Relaxed structures: P21/c La2SiO5(100) on P63mc CdSe(11-20)

1 cell of La2SiO5(100) on 1 of CdSe(11-20), with [001] along [0001]; the film is strained by +0.5% and −0.1% in the plane and −0.1% along its normal. The learned potential PET-MAD placed the film on the substrate, for up to three pairs of terminations. DFT then relaxed up to 6 Å on each side of the interface, with the rest of the substrate held and the rest of the film rigid, and the same atoms of each slab alone.

The interface (22 Cd, 24 La, 60 O, 22 Se and 12 Si atoms), relaxed in r2SCAN+rVV10:
140
Lattice="7.0487 0 0 0 7.4971 0 0 0 61.44" pbc="T T F"
Se 0.739 2.359 6.625
Se 4.264 5.131 6.625
Cd 3.142 2.926 7.321
Cd 6.669 4.565 7.32
Cd 7.027 1.241 8.867
Cd 3.5 6.252 8.866
Se 4.348 1.275 8.961
Se 0.823 6.218 8.96
Se 0.837 2.482 11.074
Cd 3.493 2.511 11.141
Se 4.361 5.013 11.075
Cd 7.017 4.984 11.141
Se 4.394 1.25 13.261
Cd 7.047 1.25 13.261
Se 0.87 6.248 13.261
Cd 3.523 6.248 13.261
Se 0.87 2.499 15.425
Cd 3.523 2.499 15.425
Se 4.394 4.998 15.425
Cd 7.047 4.998 15.425
Se 4.394 1.25 17.59
Cd 7.047 1.25 17.59
Se 0.87 6.248 17.59
Cd 3.523 6.248 17.59
Se 0.87 2.499 19.754
Cd 3.523 2.499 19.754
Se 4.394 4.998 19.754
Cd 7.047 4.998 19.754
Se 4.394 1.25 21.918
Cd 7.047 1.25 21.918
Se 0.87 6.248 21.918
Cd 3.523 6.248 21.918
Se 0.891 2.513 24.038
Se 4.416 4.989 24.04
Cd 3.545 2.487 24.101
Cd 0.021 5.014 24.104
Cd 7.012 1.211 26.112
Cd 3.487 6.295 26.111
Se 4.366 1.293 26.317
Se 0.841 6.213 26.316
Se 0.816 2.342 28.304
Se 4.34 5.17 28.306
Cd 3.42 2.733 28.376
Cd 6.944 4.779 28.38
O 3.823 1.647 30.427
O 0.299 5.875 30.426
La 6.23 1.224 30.736
La 2.706 6.298 30.735
O 5.939 3.545 30.981
O 2.413 3.978 30.984
Si 2.747 2.453 31.396
Si 6.272 5.069 31.396
O 1.5 1.359 31.481
O 5.025 6.165 31.48
O 6.23 0.997 33.022
O 3.179 2.589 32.99
O 6.702 4.933 32.99
O 2.706 6.527 33.021
La 1.54 0.912 33.926
La 5.063 6.61 33.926
La 5.383 2.908 34.101
La 1.858 4.615 34.099
O 0.587 2.827 34.995
O 4.109 4.696 34.995
O 3.835 0.877 35.092
O 0.31 6.646 35.09
Si 4.049 1.315 36.649
O 5.275 2.407 36.59
O 1.747 5.115 36.59
Si 0.521 6.207 36.648
O 2.772 2.161 37.226
O 6.29 5.363 37.222
La 0.424 3.028 37.442
La 3.946 4.495 37.443
O 4.3 0.071 37.629
O 0.771 7.452 37.628
O 5.591 3.707 39.21
O 2.061 3.822 39.208
La 2.414 0.747 39.395
La 5.942 6.775 39.394
O 0.072 1.617 39.612
O 3.594 5.907 39.613
O 4.616 1.366 40.242
Si 5.841 2.461 40.188
Si 2.314 5.064 40.19
O 1.091 6.16 40.25
O 2.249 0.922 41.819
O 6.039 2.862 41.765
O 2.514 4.66 41.766
O 5.774 6.601 41.821
La 4.52 0.949 42.711
La 0.995 6.574 42.718
La 1.297 2.825 42.904
La 4.821 4.698 42.903
O 3.567 2.853 43.795
O 0.043 4.669 43.799
O 6.825 0.911 43.853
O 3.302 6.613 43.853
Si 7.027 1.315 45.43
O 1.204 2.407 45.371
O 4.725 5.115 45.371
Si 3.498 6.207 45.428
O 5.75 2.161 46.006
O 2.219 5.363 46.003
La 3.402 3.028 46.222
La 6.924 4.495 46.224
O 0.229 0.071 46.41
O 3.748 7.452 46.408
O 1.52 3.707 47.99
O 5.038 3.822 47.989
La 5.391 0.747 48.176
La 1.871 6.775 48.174
O 3.05 1.617 48.392
O 6.571 5.907 48.394
O 0.545 1.366 49.023
Si 1.77 2.461 48.968
Si 5.292 5.064 48.97
O 4.068 6.16 49.031
O 1.965 2.902 50.527
O 5.489 4.619 50.528
O 5.223 0.955 50.597
O 1.698 6.562 50.599
La 0.451 0.877 51.478
La 3.975 6.647 51.487
La 4.253 2.833 51.72
La 0.728 4.69 51.72
O 2.699 1.072 52.59
O 6.598 2.768 52.603
O 3.074 4.747 52.604
O 6.225 6.452 52.593
Si 2.94 1.314 54.234
O 4.265 2.316 54.21
O 0.74 5.202 54.209
Si 6.464 6.205 54.237
O 6.652 0.193 54.827
La 6.545 2.551 54.849
O 3.131 7.322 54.815
O 1.81 2.321 54.86
La 3.021 4.968 54.85
O 5.335 5.195 54.86

The strained slab of P21/c La2SiO5(100) alone (24 La, 60 O and 12 Si atoms), relaxed in r2SCAN+rVV10:
96
Lattice="7.0487 0 0 0 7.4971 0 0 0 38.4" pbc="T T F"
O 3.979 1.45 7.121
O 0.456 6.08 7.123
La 6.298 1.224 7.176
O 6.197 3.577 7.155
O 2.675 3.954 7.153
La 2.776 6.308 7.175
O 1.536 1.458 7.784
Si 2.86 2.471 7.756
Si 6.384 5.061 7.757
O 5.062 6.076 7.783
O 6.259 1.001 9.421
O 3.106 2.716 9.398
O 6.628 4.816 9.399
O 2.735 6.531 9.42
La 1.549 0.949 10.278
La 5.072 6.583 10.279
La 5.347 2.895 10.529
La 1.823 4.638 10.528
O 0.581 2.816 11.4
O 4.103 4.716 11.401
O 3.834 0.881 11.475
O 0.31 6.652 11.473
Si 4.034 1.32 13.04
O 5.26 2.413 12.982
O 1.732 5.12 12.982
Si 0.505 6.213 13.039
O 2.757 2.167 13.617
O 6.274 5.368 13.614
La 0.409 3.034 13.833
La 3.931 4.5 13.834
O 4.284 0.076 14.021
O 0.755 7.457 14.019
O 5.576 3.712 15.601
O 2.045 3.827 15.599
La 2.398 0.752 15.787
La 5.926 6.781 15.785
O 0.057 1.622 16.003
O 3.578 5.913 16.005
O 4.6 1.371 16.634
Si 5.826 2.466 16.579
Si 2.299 5.069 16.581
O 1.075 6.165 16.642
O 2.234 0.928 18.21
O 6.024 2.867 18.156
O 2.498 4.665 18.157
O 5.759 6.606 18.213
La 4.505 0.955 19.102
La 0.979 6.579 19.109
La 1.282 2.83 19.295
La 4.806 4.704 19.294
O 6.81 0.917 20.245
O 3.552 2.858 20.187
O 0.027 4.675 20.19
O 3.286 6.618 20.244
Si 7.012 1.32 21.821
O 1.189 2.413 21.762
O 4.709 5.12 21.762
Si 3.483 6.213 21.82
O 5.734 2.167 22.398
O 2.203 5.368 22.394
La 3.386 3.034 22.613
La 6.908 4.5 22.615
O 0.213 0.076 22.801
O 3.733 7.457 22.8
O 1.505 3.712 24.382
O 5.023 3.827 24.38
La 5.376 0.752 24.567
La 1.855 6.781 24.566
O 3.034 1.622 24.784
O 6.556 5.913 24.785
O 0.529 1.371 25.414
Si 1.755 2.466 25.36
Si 5.276 5.069 25.362
O 4.053 6.165 25.422
O 1.949 2.907 26.919
O 5.474 4.625 26.919
O 5.207 0.96 26.988
O 1.683 6.567 26.99
La 0.436 0.882 27.87
La 3.959 6.652 27.878
La 4.238 2.838 28.111
La 0.713 4.696 28.112
O 2.684 1.078 28.981
O 6.583 2.774 28.995
O 3.059 4.752 28.995
O 6.21 6.458 28.984
Si 2.924 1.319 30.625
O 4.249 2.321 30.601
O 0.724 5.207 30.6
Si 6.449 6.21 30.628
O 6.637 0.199 31.218
La 6.53 2.556 31.24
La 3.005 4.973 31.242
O 3.115 7.327 31.206
O 1.794 2.327 31.251
O 5.319 5.2 31.251
